Relaxed structures from a DFT study of these cases:
- an O vacancy with added 2 F near the interface of amorphous Al2O3 on amorphous InGaZnO4
- an O vacancy near the interface of amorphous Al2O3 on amorphous InGaZnO4

They can include metastable forms and reference structures, such as a clean host or a free molecule. Learned potentials proposed many of the starting structures, and made any amorphous part.

A periodic cell (Al52F2Ga20In20O157Zn20), relaxed in r2SCAN:
271
Lattice="11 0 0 0 11 0 0 0 25.6374" pbc="T T T"
O 0.301 9.936 0.202
Ga 8.284 3.763 0.326
O 7.51 9.467 0.312
In 2.555 3.917 0.468
Zn 6.944 0.266 0.671
Zn 3.597 0.523 0.674
O 5.646 7.161 0.656
In 9.414 9.091 0.967
Ga 5.667 5.277 1.074
O 8.953 5.322 1.122
In 10.92 6.158 1.132
In 3.539 7.478 1.091
O 1.374 7.729 1.136
O 5.841 3.211 1.16
O 3.813 5.347 1.326
O 3.117 2.188 1.643
O 9.071 2.653 1.604
Zn 10.964 2.927 1.645
O 3.34 9.807 1.59
O 0.423 1.002 1.741
Zn 1.459 9.65 1.817
O 0.906 4.5 2.18
O 5.796 0.288 2.339
O 8.803 10.602 2.435
O 9.637 7.564 2.51
Ga 5.761 2.116 2.568
O 6.374 5.546 2.86
Zn 8.441 5.835 2.965
Ga 10.364 0.311 3.064
O 4.269 7.692 3.095
Ga 2.823 2.023 3.431
Zn 8.831 2.88 3.502
O 0.405 9.745 3.487
In 4.257 9.879 3.484
O 1.04 6.733 3.731
O 7.139 2.088 3.807
O 4.576 2.689 3.897
Ga 10.721 8.003 3.947
Zn 4.965 4.695 3.968
Ga 1.32 4.886 3.967
In 7.368 10.916 4.09
O 2.901 0.366 4.172
O 9.343 4.545 4.263
Zn 2.855 7.127 4.293
In 6.011 7.316 4.272
O 1.616 3.015 4.355
O 6.018 9.383 4.445
O 10.094 1.469 4.475
O 3.19 5.195 4.576
O 7.912 6.887 4.972
Zn 1.585 10.198 5.037
O 2.946 8.845 5.14
Ga 5.706 2.423 5.492
O 6.158 4.234 5.527
O 8.738 10.064 5.462
Zn 0.108 2.963 5.652
O 10.626 8.138 5.757
O 6.58 0.892 5.925
O 0.833 4.914 5.904
In 8.258 4.986 5.957
O 5.055 6.838 6.125
In 2.777 4.055 6.385
In 9.746 0.549 6.459
O 4.135 2.339 6.59
In 8.633 8.235 6.555
Zn 0.264 6.551 6.715
O 0.801 10.754 6.732
In 3.866 8.3 6.936
O 9.711 2.632 7.022
Zn 2.731 0.942 7.09
O 1.482 2.528 7.177
O 4.132 10.408 7.307
Zn 5.636 5.396 7.358
O 9.374 6.316 7.377
O 1.715 7.694 7.617
In 6.344 10.822 7.649
O 7.409 4.434 7.792
O 7.028 8.814 7.79
Ga 0.793 9.308 7.906
O 3.988 4.523 8.034
O 8.427 0.415 8.131
In 8.073 2.553 8.495
Ga 4.404 2.723 8.545
O 6.064 1.877 8.636
O 10.111 9.07 8.671
In 0.232 3.058 8.799
Zn 8.511 5.532 9.018
O 4.177 8.33 9.044
O 3.318 1.182 9.121
Ga 3.861 10.231 9.21
O 5.931 6.122 9.259
O 1.943 9.784 9.349
O 10.93 1.145 9.587
O 9.41 3.815 9.633
Zn 2.247 7.615 9.577
In 6.296 8.156 9.65
O 5.684 10.383 9.803
O 1.693 3.924 9.989
In 9.354 10.909 9.975
Zn 1.639 0.537 10.121
O 8.315 7.073 10.24
Ga 9.98 7.916 10.178
Ga 4.692 5.294 10.319
O 4.544 3.428 10.374
O 0.492 6.95 10.411
Zn 6.099 1.256 10.534
O 8.05 1.486 10.576
O 3.204 6.418 10.759
Ga 2.88 3.026 11.165
O 9.748 9.383 11.347
In 1.233 5.355 11.596
O 2.18 1.43 11.704
In 9.161 2.843 11.687
O 3.384 9.359 11.82
O 5.438 5.925 12.009
Zn 7.528 6.279 11.972
Ga 4.231 7.51 11.973
O 5.901 8.482 11.965
O 5.227 1.21 12.222
O 10.944 3.694 12.169
O 8.134 4.536 12.412
Zn 5.014 10.316 12.37
O 2.84 4.247 12.522
O 10.116 1.116 12.786
Ga 0.937 1.318 13.036
O 8.308 7.742 13.232
Ga 9.793 8.943 13.152
Ga 2.276 9.11 13.303
Zn 4.36 4.896 13.424
O 0.544 8.261 13.441
O 3.259 7.365 13.506
Ga 5.944 2.028 13.66
O 0.591 5.587 13.688
O 7.793 2.192 13.784
Ga 6.7 8.434 13.782
Al 10.988 3.98 13.915
O 1.509 10.769 13.858
O 5.867 3.829 14.012
Al 7.751 4.067 14.07
O 6.257 10.191 14.06
O 0.988 2.596 14.343
Al 0.633 6.976 14.684
O 9.506 9.918 14.662
In 9.298 1.039 14.79
O 9.47 3.838 14.849
O 7.468 5.596 15.036
O 3.094 9.255 15.108
O 5.721 7.629 15.23
O 4.139 5.71 15.341
Al 3.643 7.525 15.32
O 5.327 1.454 15.35
Al 1.922 10.482 15.576
O 10.219 7.243 15.682
Al 6.176 10.929 15.659
O 3.083 3.408 15.838
Al 5.838 5.736 15.837
O 1.981 6.767 15.755
Al 1.404 2.516 16.091
Al 2.494 5.058 16.108
Al 8.64 6.497 16.071
O 7.812 0.296 16.23
Al 9.83 8.979 16.189
O 2.32 1.014 16.254
O 8.157 8.249 16.336
O 10.532 1.845 16.443
Al 4.648 2.804 16.353
O 0.715 4.234 16.392
O 0.505 9.702 16.357
Al 9.839 3.557 16.679
O 5.771 4.137 16.753
O 5.503 9.775 16.802
Al 6.507 8.246 16.956
O 8.06 2.796 17.226
O 8.923 5.12 17.189
O 3.93 7.709 17.285
O 6.64 6.424 17.382
Al 7.289 4.318 17.63
Al 7.875 1.149 17.771
Al 4.144 9.352 17.839
O 2.696 10.264 17.797
O 4.402 1.993 17.896
O 2.611 5.209 17.875
Al 2.8 1.133 18.08
O 1.536 2.448 18.106
Al 1.013 9.578 18.05
Al 2.743 6.88 18.338
O 10.103 9.021 18.376
O 10.303 3.469 18.528
Al 1.144 4.294 18.493
O 1.373 7.955 18.548
O 6.499 0.497 18.665
Al 10.872 1.772 18.726
O 6.771 8.534 18.733
O 9.242 0.857 18.822
O 0.127 5.729 18.833
O 0.538 0.008 18.988
Al 9.467 5.034 19.207
Al 7.22 6.804 19.169
Al 10.693 7.401 19.224
O 7.466 4.754 19.335
O 8.96 6.815 19.26
Al 5.173 1.549 19.479
Al 9.726 10.333 19.543
O 4.516 9.363 19.608
O 3.394 0.924 19.834
Al 6.319 9.967 19.802
O 3.465 6.757 19.942
O 1.868 4.23 20.277
O 5.96 6.417 20.37
F 8.085 10.07 20.432
O 0.462 1.867 20.49
O 6.047 2.814 20.459
Al 4.832 7.779 20.742
Al 0.903 0.148 20.826
Al 6.177 4.642 20.804
O 5.6 0.385 20.861
O 9.777 4.735 20.941
O 2.071 9.784 20.865
Al 3.757 10.511 20.926
Al 2.947 5.452 21.009
O 0.125 7.48 20.955
O 10.343 10.332 21.182
Al 1.326 3.011 21.446
O 6.152 8.918 21.372
O 4.381 4.558 21.599
Al 6.645 1.647 21.838
Al 0.071 5.784 21.803
Al 1.674 8.168 21.773
F 8.283 7.67 21.909
O 3.613 8.233 22.015
O 1.835 6.264 22.122
Al 7.66 9.356 22.232
O 8.304 2.345 22.271
O 7.209 4.853 22.319
Al 8.902 4.22 22.408
O 2.714 2.436 22.459
O 0.997 0.441 22.599
O 0.459 3.957 22.623
O 3.886 10.934 22.737
O 7.019 0.023 22.918
Al 4.16 3.36 22.892
Al 10.598 10.267 23.005
O 5.631 2.389 23.113
O 9.867 5.891 23.151
Al 2.495 0.857 23.313
O 0.781 8.839 23.262
O 9.096 9.298 23.347
O 5.051 6.424 23.565
Al 9.241 7.482 23.644
Al 4.15 7.879 23.64
Al 6.61 5.768 23.727
Al 5.396 10.793 23.692
Al 8.757 1.78 23.907
O 9.33 3.566 24.235
O 5.395 9.087 24.215
O 10.066 0.653 24.269
Al 0.111 4.017 24.32
O 7.602 7.141 24.31
O 4.063 3.462 24.66
O 2.833 8.023 24.769
O 2.184 0.589 24.981
Al 5.719 2.634 25.002
Al 1.037 8.366 24.997
O 6.687 4.596 25.1
O 5.222 0.783 25.188
O 7.505 1.955 25.171
O 1.03 5.214 25.202
O 10.268 7.647 25.188
Al 6.547 8.204 25.252
O 0.648 2.666 25.366
Al 0.482 0.807 25.521

A periodic cell (Al52F2Ga20In20O157Zn20), relaxed in r2SCAN:
271
Lattice="11 0 0 0 11 0 0 0 25.6374" pbc="T T T"
O 7.594 9.531 0.226
O 0.266 9.948 0.225
Ga 8.366 3.822 0.301
In 2.587 4.015 0.483
Zn 6.873 0.254 0.706
Zn 3.478 0.607 0.662
O 5.736 7.317 0.69
In 3.618 7.621 0.978
O 1.472 7.76 1.016
Ga 5.694 5.386 1.115
O 8.983 5.398 1.123
In 9.423 9.12 1.066
O 3.841 5.497 1.23
In 10.984 6.193 1.15
O 5.759 3.294 1.253
O 3.033 2.262 1.636
O 9.109 2.727 1.62
Zn 0.016 2.933 1.629
O 3.35 9.868 1.568
O 0.379 0.997 1.729
Zn 1.471 9.68 1.817
O 0.957 4.519 2.159
O 5.827 0.313 2.395
O 9.678 7.584 2.539
O 8.8 10.614 2.49
Ga 5.82 2.146 2.615
O 6.39 5.608 2.885
Zn 8.475 5.857 2.982
O 4.304 7.75 3.047
Ga 10.374 0.327 3.099
Ga 2.842 2.061 3.438
Zn 8.874 2.904 3.515
O 0.426 9.754 3.486
In 4.278 9.911 3.478
O 1.068 6.755 3.656
O 7.186 2.111 3.848
O 4.594 2.697 3.915
Zn 5.004 4.712 4.005
Ga 1.347 4.909 3.963
Ga 10.755 8.015 3.984
O 2.896 0.383 4.131
Zn 2.892 7.15 4.222
In 7.388 10.939 4.158
O 9.37 4.576 4.277
In 6.029 7.359 4.288
O 1.62 3.041 4.351
O 10.114 1.483 4.502
O 6.022 9.416 4.478
O 3.212 5.216 4.554
O 7.93 6.911 4.997
Zn 1.615 10.214 5.046
O 2.961 8.848 5.123
Ga 5.708 2.434 5.535
O 6.176 4.241 5.545
O 8.776 10.075 5.497
Zn 0.114 2.987 5.658
O 10.657 8.138 5.781
O 0.858 4.944 5.887
O 6.584 0.906 5.964
In 8.28 5.003 5.977
O 5.059 6.839 6.115
In 2.789 4.075 6.388
In 9.774 0.564 6.506
O 4.131 2.348 6.6
In 8.66 8.249 6.604
O 0.826 10.754 6.741
Zn 0.281 6.549 6.755
In 3.875 8.305 6.934
O 9.718 2.647 7.033
Zn 2.727 0.945 7.111
O 1.485 2.545 7.164
O 4.134 10.409 7.313
Zn 5.652 5.407 7.367
O 9.396 6.315 7.395
O 1.735 7.688 7.619
In 6.343 10.836 7.697
O 7.43 4.433 7.801
O 7.039 8.825 7.82
Ga 0.802 9.297 7.912
O 3.998 4.527 8.04
O 8.431 0.42 8.154
In 8.075 2.555 8.529
Ga 4.393 2.721 8.568
O 6.06 1.893 8.67
O 10.114 9.051 8.664
In 0.237 3.051 8.794
Zn 8.525 5.524 9.04
O 4.193 8.328 9.042
O 3.301 1.18 9.109
O 5.941 6.119 9.247
Ga 3.861 10.222 9.223
O 1.947 9.765 9.354
O 10.914 1.126 9.557
O 9.437 3.812 9.649
Zn 2.252 7.584 9.578
In 6.306 8.15 9.678
O 5.671 10.414 9.825
O 1.673 3.915 9.999
In 9.338 10.905 10.013
Zn 1.622 0.519 10.104
Ga 9.988 7.908 10.193
Ga 4.696 5.282 10.297
O 8.326 7.059 10.251
O 4.511 3.419 10.389
O 0.491 6.921 10.399
Zn 6.086 1.284 10.599
O 8.045 1.494 10.589
O 3.214 6.392 10.74
Ga 2.844 3.009 11.187
O 9.761 9.372 11.359
In 1.167 5.317 11.623
O 2.164 1.39 11.684
In 9.232 2.808 11.691
O 3.387 9.329 11.817
Ga 4.239 7.503 11.937
O 5.901 8.476 11.921
O 5.456 5.904 11.983
Zn 7.559 6.24 11.994
O 5.179 1.25 12.279
O 0.01 3.586 12.264
O 8.13 4.463 12.352
Zn 4.978 10.334 12.414
O 2.787 4.22 12.546
O 10.075 1.025 12.784
Ga 0.909 1.236 13.01
O 8.303 7.735 13.212
Ga 9.785 8.942 13.184
Ga 2.265 9.032 13.285
Zn 4.295 4.96 13.364
O 0.52 8.222 13.445
O 3.27 7.265 13.461
O 0.485 5.579 13.651
Ga 6.681 8.398 13.748
Ga 5.858 2.067 13.754
O 7.704 2.144 13.79
O 1.517 10.699 13.828
Al 7.831 3.986 14.018
O 6.258 10.16 14.03
Al 0.105 3.917 14.066
O 5.854 3.918 14.087
O 1.04 2.437 14.345
Al 0.58 6.935 14.697
O 9.476 9.886 14.721
In 9.273 1.037 14.812
O 9.479 3.632 14.811
O 7.566 5.498 14.951
O 3.136 9.192 15.03
O 5.714 7.524 15.129
O 4.119 5.618 15.333
Al 3.665 7.452 15.289
O 5.261 1.361 15.396
Al 1.95 10.397 15.541
Al 5.853 5.325 15.598
Al 6.197 10.853 15.649
O 1.976 6.712 15.704
O 10.165 7.194 15.704
O 3.069 3.32 15.87
Al 1.428 2.433 16.098
O 0.683 4.2 16.075
Al 2.465 4.988 16.07
Al 8.569 6.438 16.131
O 7.788 0.314 16.248
Al 9.817 8.916 16.236
O 2.261 0.892 16.341
O 0.568 9.566 16.316
O 10.585 1.807 16.496
Al 4.536 2.612 16.49
O 8.105 8.179 16.467
Al 9.854 3.508 16.655
O 5.739 3.894 16.758
O 5.626 9.672 16.794
Al 6.37 7.979 16.878
O 8.119 2.771 17.216
O 8.994 5.049 17.18
O 6.733 6.115 17.178
O 3.951 7.671 17.206
Al 7.274 4.265 17.568
Al 7.848 1.153 17.797
O 2.528 5.177 17.844
O 2.817 10.093 17.811
Al 4.327 9.282 17.893
O 4.208 1.868 18.038
Al 1.1 9.491 18.014
O 1.554 2.503 18.083
Al 2.615 0.938 18.209
Al 2.808 6.843 18.296
O 10.235 9.006 18.325
O 10.349 3.459 18.506
Al 10.891 1.74 18.598
Al 1.193 4.247 18.645
O 1.401 7.859 18.596
O 9.333 0.792 18.688
O 6.164 7.943 18.691
O 0.829 0.095 18.828
O 6.423 0.701 18.766
O 0.138 5.666 18.971
Al 7.173 6.55 19.122
F 7.936 9.639 19.137
Al 9.454 4.963 19.176
O 8.911 6.77 19.155
Al 10.659 7.359 19.156
O 7.434 4.665 19.301
Al 9.532 10.232 19.439
Al 4.972 1.529 19.62
O 4.715 9.571 19.616
O 3.663 6.727 19.849
O 3.229 0.805 20.032
Al 6.5 10.318 20.001
O 1.964 4.241 20.343
O 0.454 1.881 20.44
Al 5.181 7.864 20.4
O 5.94 2.825 20.532
O 6.13 6.344 20.58
Al 0.935 0.147 20.699
F 7.863 0.389 20.845
Al 6.148 4.603 20.91
O 9.673 4.697 20.947
O 10.867 7.471 20.927
O 1.986 9.643 20.889
Al 3.029 5.551 21.009
O 10.315 10.293 20.995
O 5.484 0.415 21.1
Al 3.732 10.27 21.056
O 6.659 8.985 21.23
Al 1.309 3.006 21.442
Al 6.769 1.657 21.721
O 4.365 4.586 21.733
Al 10.992 5.763 21.713
Al 1.322 8.182 21.682
O 4.096 8.505 21.773
O 1.814 6.44 21.967
O 8.277 2.459 22.338
O 7.145 4.812 22.437
O 0.899 0.388 22.512
O 2.636 2.419 22.525
Al 8.854 4.228 22.477
O 0.474 4.047 22.591
Al 7.295 9.529 22.737
Al 10.459 10.266 22.844
Al 4.123 3.285 22.912
O 3.772 10.893 22.875
O 5.54 2.188 23.134
O 9.817 5.983 23.065
O 8.982 9.131 23.099
O 7.155 0.278 23.222
O 0.595 8.816 23.238
Al 2.356 0.817 23.301
Al 4.268 8.151 23.457
Al 5.34 0.302 23.626
O 5.056 6.641 23.695
Al 6.543 5.813 23.76
Al 9.336 7.486 23.777
Al 8.515 1.589 23.874
O 5.752 9.286 23.918
O 9.934 0.554 24.201
O 7.618 7.195 24.196
O 9.328 3.675 24.255
Al 0.11 3.989 24.303
O 2.928 8.319 24.611
O 4.088 3.509 24.665
O 2.069 0.567 24.97
Al 1.081 8.478 24.962
Al 5.702 2.734 25.14
O 7.467 2.065 25.249
O 6.657 4.681 25.17
O 1.03 5.198 25.181
Al 6.599 8.266 25.191
O 5.175 0.879 25.314
O 0.568 2.623 25.324
O 10.284 7.686 25.261
Al 0.373 0.794 25.5

A periodic cell (Al52F2Ga20In20O157Zn20), relaxed in r2SCAN:
271
Lattice="11 0 0 0 11 0 0 0 25.6374" pbc="T T T"
O 0.259 9.947 0.218
O 7.56 9.532 0.251
Ga 8.286 3.854 0.365
In 2.567 4.014 0.486
Zn 6.928 0.309 0.675
Zn 3.482 0.627 0.711
O 5.717 7.227 0.681
In 3.578 7.584 1.005
Ga 5.672 5.352 1.101
O 1.393 7.756 1.095
In 9.398 9.13 1.056
O 5.808 3.294 1.195
O 8.936 5.418 1.16
In 10.93 6.193 1.18
O 3.815 5.463 1.297
O 9.095 2.74 1.625
Zn 0.003 2.94 1.636
O 3.327 9.862 1.57
O 0.387 1.009 1.725
O 3.039 2.28 1.664
Zn 1.449 9.668 1.816
O 0.919 4.531 2.187
O 5.831 0.33 2.378
O 8.794 10.646 2.471
Ga 5.802 2.166 2.58
O 9.652 7.611 2.557
O 6.37 5.595 2.892
Zn 8.446 5.888 3.016
Ga 10.37 0.342 3.087
O 4.279 7.755 3.051
Ga 2.84 2.079 3.458
Zn 8.861 2.919 3.522
O 0.417 9.778 3.499
In 4.271 9.922 3.463
O 1.042 6.766 3.717
O 7.16 2.142 3.836
O 4.594 2.722 3.902
Zn 4.975 4.73 3.997
Ga 1.326 4.921 3.983
Ga 10.739 8.044 3.991
In 7.368 10.955 4.123
O 2.912 0.404 4.153
Zn 2.871 7.167 4.237
O 9.373 4.585 4.286
In 6.013 7.362 4.265
O 1.62 3.056 4.372
O 10.109 1.5 4.489
O 6.014 9.421 4.463
O 3.195 5.235 4.578
O 7.92 6.918 4.977
Zn 1.617 10.239 5.042
O 2.959 8.871 5.125
Ga 5.726 2.454 5.503
O 6.167 4.268 5.544
O 8.757 10.082 5.464
Zn 0.116 2.994 5.665
O 10.646 8.17 5.795
O 6.596 0.924 5.949
O 0.848 4.948 5.919
In 8.272 5.015 5.971
O 5.067 6.864 6.112
In 2.789 4.093 6.402
In 9.765 0.564 6.469
O 4.149 2.371 6.592
In 8.64 8.262 6.576
Zn 0.272 6.57 6.746
O 0.819 10.774 6.737
In 3.883 8.329 6.924
O 9.732 2.639 7.031
Zn 2.744 0.965 7.1
O 1.5 2.549 7.17
Zn 5.656 5.421 7.345
O 4.143 10.434 7.31
O 9.379 6.338 7.383
O 1.739 7.707 7.611
In 6.348 10.854 7.68
O 7.43 4.431 7.793
O 7.04 8.847 7.812
Ga 0.806 9.314 7.896
O 4.014 4.546 8.049
O 8.443 0.421 8.134
In 8.091 2.555 8.505
Ga 4.421 2.732 8.544
O 6.081 1.891 8.656
O 10.126 9.073 8.669
In 0.254 3.064 8.794
Zn 8.518 5.534 9.021
O 4.199 8.352 9.033
O 3.316 1.204 9.116
O 5.959 6.14 9.229
Ga 3.87 10.249 9.218
O 1.955 9.791 9.343
O 10.918 1.162 9.607
O 9.438 3.821 9.624
Zn 2.272 7.624 9.566
In 6.313 8.169 9.665
O 5.675 10.43 9.833
O 1.726 3.925 9.963
In 9.357 10.894 9.979
Zn 1.628 0.533 10.115
O 8.342 7.066 10.238
Ga 10.004 7.912 10.179
Ga 4.711 5.29 10.265
O 4.568 3.422 10.369
O 0.519 6.945 10.388
Zn 6.099 1.308 10.59
O 8.063 1.478 10.583
O 3.233 6.411 10.724
Ga 2.894 3.006 11.143
O 9.779 9.374 11.351
In 9.243 2.815 11.645
In 1.266 5.358 11.582
O 2.202 1.409 11.687
O 3.418 9.338 11.819
Ga 4.263 7.504 11.938
O 5.927 8.475 11.905
O 5.472 5.904 11.963
Zn 7.559 6.23 11.957
O 0.015 3.66 12.147
O 5.228 1.266 12.292
O 8.146 4.463 12.353
Zn 5.024 10.345 12.378
O 2.849 4.22 12.499
O 10.156 1.109 12.798
Ga 0.99 1.286 13.052
O 8.329 7.7 13.191
Ga 9.82 8.894 13.157
Ga 2.304 9.058 13.292
Zn 4.343 4.939 13.356
O 0.575 8.218 13.424
O 3.285 7.268 13.457
O 0.622 5.563 13.662
Ga 6.718 8.402 13.722
Ga 5.908 2.073 13.77
O 7.761 2.169 13.834
O 1.587 10.743 13.848
Al 0.081 3.936 13.897
Al 7.862 4.009 14.028
O 6.307 10.171 13.997
O 5.882 3.912 14.104
O 1.104 2.575 14.338
Al 0.664 6.937 14.686
O 9.522 9.857 14.671
In 9.319 0.991 14.773
O 9.55 3.782 14.793
O 7.542 5.502 14.981
O 3.17 9.187 15.042
O 5.713 7.556 15.093
O 4.145 5.609 15.325
Al 3.705 7.442 15.276
O 5.305 1.367 15.417
Al 5.853 5.31 15.649
Al 2.013 10.419 15.561
Al 6.228 10.853 15.619
O 2.025 6.707 15.735
O 10.224 7.172 15.657
O 3.1 3.315 15.947
Al 1.425 2.443 16.122
Al 2.527 4.993 16.13
Al 8.638 6.428 16.061
O 7.847 0.247 16.198
Al 9.861 8.896 16.199
O 0.609 9.566 16.25
O 2.315 0.929 16.343
O 8.134 8.154 16.335
O 10.574 1.814 16.369
O 0.752 4.191 16.397
Al 4.554 2.571 16.543
Al 9.876 3.51 16.644
O 5.565 9.694 16.731
O 5.738 3.881 16.808
Al 6.411 8.026 16.796
O 8.11 2.75 17.162
O 8.959 5.049 17.156
O 6.643 6.173 17.232
O 4.004 7.637 17.232
Al 7.295 4.254 17.577
Al 7.962 1.109 17.721
Al 4.264 9.271 17.828
O 2.777 10.114 17.772
O 2.635 5.176 17.9
Al 1.093 9.45 17.951
O 4.296 1.765 18.124
O 1.539 2.422 18.142
O 10.24 8.942 18.187
Al 2.64 0.938 18.264
Al 2.835 6.845 18.339
O 10.304 3.432 18.504
Al 1.151 4.265 18.481
O 1.419 7.851 18.566
O 6.482 8.252 18.592
O 6.594 0.477 18.662
O 9.352 0.832 18.716
Al 10.895 1.77 18.755
O 0.104 5.669 18.823
O 0.66 10.968 18.846
Al 7.179 6.644 19.046
Al 10.663 7.338 19.115
Al 9.445 4.971 19.164
O 8.916 6.769 19.152
O 7.459 4.677 19.287
Al 9.844 10.285 19.375
Al 5.361 1.486 19.523
F 8.259 9.617 19.486
O 4.609 9.385 19.581
Al 6.481 9.856 19.615
O 3.585 6.762 19.939
O 2.882 0.667 20.097
O 1.842 4.262 20.305
O 6.051 6.351 20.396
O 0.416 1.84 20.495
O 6.116 2.772 20.503
Al 5.033 7.8 20.616
Al 1.133 0.12 20.703
Al 6.178 4.595 20.828
O 5.441 0.355 20.888
O 9.701 4.687 20.922
O 10.9 7.406 20.889
O 2.032 9.52 20.931
Al 2.961 5.493 20.991
O 10.455 10.269 21.006
Al 3.753 10.283 21.061
F 7.975 0.27 21.171
O 6.577 8.902 21.181
Al 1.278 3.009 21.432
O 4.364 4.549 21.598
Al 10.991 5.74 21.733
Al 1.312 8.13 21.713
Al 6.671 1.59 21.907
O 4.085 8.512 21.931
O 1.8 6.382 22.03
Al 7.585 9.862 22.212
O 7.165 4.895 22.346
O 8.261 2.451 22.405
Al 8.838 4.249 22.43
O 0.993 0.38 22.53
O 2.636 2.492 22.519
O 0.426 4.025 22.61
Al 10.554 10.289 22.819
O 3.807 10.957 22.848
Al 4.125 3.369 22.908
O 9.008 9.2 23.009
O 5.607 2.437 23.145
O 9.768 5.996 23.051
O 6.82 0.122 23.206
Al 2.418 0.891 23.312
O 0.57 8.781 23.252
O 4.977 6.47 23.616
Al 4.153 7.979 23.576
Al 6.545 5.816 23.729
Al 9.269 7.537 23.727
Al 5.221 10.859 23.881
Al 8.755 1.869 23.99
O 10 0.619 24.203
O 7.56 7.232 24.172
O 9.336 3.659 24.298
Al 0.123 4.011 24.326
O 5.307 9.152 24.356
O 4.041 3.531 24.678
O 2.775 8.103 24.66
O 2.113 0.591 24.98
Al 5.698 2.708 25.03
Al 0.996 8.41 24.987
O 6.684 4.675 25.128
O 7.493 2.028 25.243
O 0.996 5.234 25.209
O 10.212 7.69 25.245
Al 6.56 8.268 25.226
O 5.148 0.898 25.322
O 0.599 2.646 25.341
Al 0.418 0.793 25.501
